Relaxed surfaces of Sb2Te3 (C2/m)

Miller indices refer to the conventional cell with roughly a = 15.8 Å, b = 4.3 Å, c = 10.5 Å, beta = 95.5°. A slab's termination, or an adsorbate's site, needn't be the most stable one. Unless it was free, the lattice is the bulk crystal's, which may come from another functional.

A (001) slab (8 Sb and 12 Te atoms), relaxed in r2SCAN+rVV10:
20
Lattice="4.2465 0 0 -2.1233 7.7282 0 0 0 31.7508" pbc="T T F"
Te 0 7.492 7.022
Te 0 3.372 7.277
Sb -0.002 0.881 8.613
Sb 2.123 4.686 8.97
Te 2.124 2.555 10.811
Te 0.001 6.079 10.871
Sb 0 3.923 12.694
Sb 2.126 7.683 12.976
Te 2.124 5.234 14.428
Te 2.124 1.243 14.466
Te -0.001 2.494 17.323
Te 0 6.485 17.285
Sb -0.002 0.046 18.774
Sb 2.123 3.805 19.057
Te 2.122 1.649 20.88
Te 0 5.173 20.94
Sb 0 3.042 22.78
Sb 2.125 6.848 23.138
Te 2.123 4.356 24.473
Te 2.124 0.236 24.729

A (10-1) slab (12 Sb and 18 Te atoms), relaxed in r2SCAN+rVV10:
30
Lattice="4.2465 0 0 0 17.6898 0 0 0 27.9894" pbc="T T F"
Te 0 2.79 7.245
Sb 2.123 4.884 7.895
Te 0 7.104 8.562
Te 2.123 17.395 9.122
Sb 2.123 9.771 9.387
Sb 0 1.547 9.755
Te 0 11.635 9.81
Te 2.123 4.218 10.606
Sb 0 6.47 11.304
Te 2.123 14.216 11.593
Te 2.123 8.531 11.963
Sb 0 16.253 12.257
Te 2.123 0.805 13.004
Te 0 11.144 13.715
Sb 0 3.33 13.801
Sb 2.123 13.049 14.188
Te 2.123 5.234 14.274
Te 0 15.574 14.985
Sb 2.123 0.126 15.733
Te 0 7.848 16.027
Te 0 2.163 16.396
Sb 2.123 9.909 16.685
Te 0 12.161 17.383
Te 2.123 4.744 18.18
Sb 2.123 14.832 18.234
Sb 0 6.608 18.602
Te 0 16.673 18.868
Te 2.123 9.275 19.427
Sb 0 11.494 20.095
Te 2.123 13.589 20.745

A (20-1) slab (12 Sb and 18 Te atoms), relaxed in r2SCAN+rVV10:
30
Lattice="4.2465 0 0 2.1233 12.189 0 0 0 30.789" pbc="T T F"
Te 4.254 11.979 7.02
Sb 2.128 10.103 7.36
Te 4.254 7.36 7.572
Sb 2.129 5.047 7.716
Te 4.251 2.86 7.832
Te 2.13 9.908 10.229
Sb 4.252 7.742 10.356
Te 2.128 5.401 10.489
Sb 4.253 2.625 10.637
Te 2.127 0.672 10.785
Te 2.124 7.413 13.581
Sb 4.244 5.465 13.846
Sb 4.247 0.481 13.996
Te 2.124 2.815 13.977
Te 4.246 10.502 14.094
Te 4.248 5.292 16.695
Te 4.245 0.79 16.812
Sb 2.123 3.124 16.793
Sb 4.249 10.329 16.943
Te 2.122 8.381 17.208
Te 4.243 2.933 20.004
Sb 2.116 0.98 20.152
Te 2.119 10.393 20.3
Sb 4.241 8.052 20.433
Te 2.116 5.886 20.56
Te 2.119 0.744 22.957
Sb 2.117 10.747 23.073
Te 4.239 8.434 23.217
Sb 2.119 5.691 23.429
Te 4.239 3.815 23.769

A (40-1) slab (16 Sb and 24 Te atoms), relaxed in r2SCAN+rVV10:
40
Lattice="4.2465 0 0 2.1233 21.089 0 0 0 32.3371" pbc="T T F"
Te 4.247 11.377 7.68
Sb 2.123 9.542 8.166
Te 4.247 6.748 9.067
Sb 2.123 4.562 9.819
Te 4.247 2.486 10.599
Te 4.247 20.295 10.762
Te 2.123 9.92 10.967
Sb 2.123 18.529 11.476
Sb 4.247 7.871 11.658
Te 2.123 5.664 12.403
Te 4.247 15.807 12.422
Sb 2.123 13.632 13.202
Sb 4.247 3.086 13.354
Te 4.247 11.568 14.027
Te 2.123 1.294 14.157
Te 2.123 19.037 14.288
Te 2.123 8.415 14.722
Sb 4.247 16.993 14.983
Sb 4.247 6.641 15.581
Te 2.123 14.777 15.766
Te 2.123 4.182 16.571
Sb 4.247 12.319 16.756
Sb 4.247 1.967 17.354
Te 2.123 10.544 17.615
Te 4.247 21.012 18.049
Te 2.123 17.665 18.18
Te 4.247 7.392 18.31
Sb 4.247 15.873 18.983
Sb 2.123 5.328 19.135
Te 4.247 3.153 19.915
Te 2.123 13.296 19.934
Sb 4.247 11.089 20.679
Sb 2.123 0.43 20.861
Te 2.123 9.04 21.37
Te 2.123 19.753 21.575
Te 4.247 16.474 21.738
Sb 2.123 14.397 22.518
Te 4.247 12.211 23.27
Sb 2.123 9.418 24.171
Te 4.247 7.582 24.657
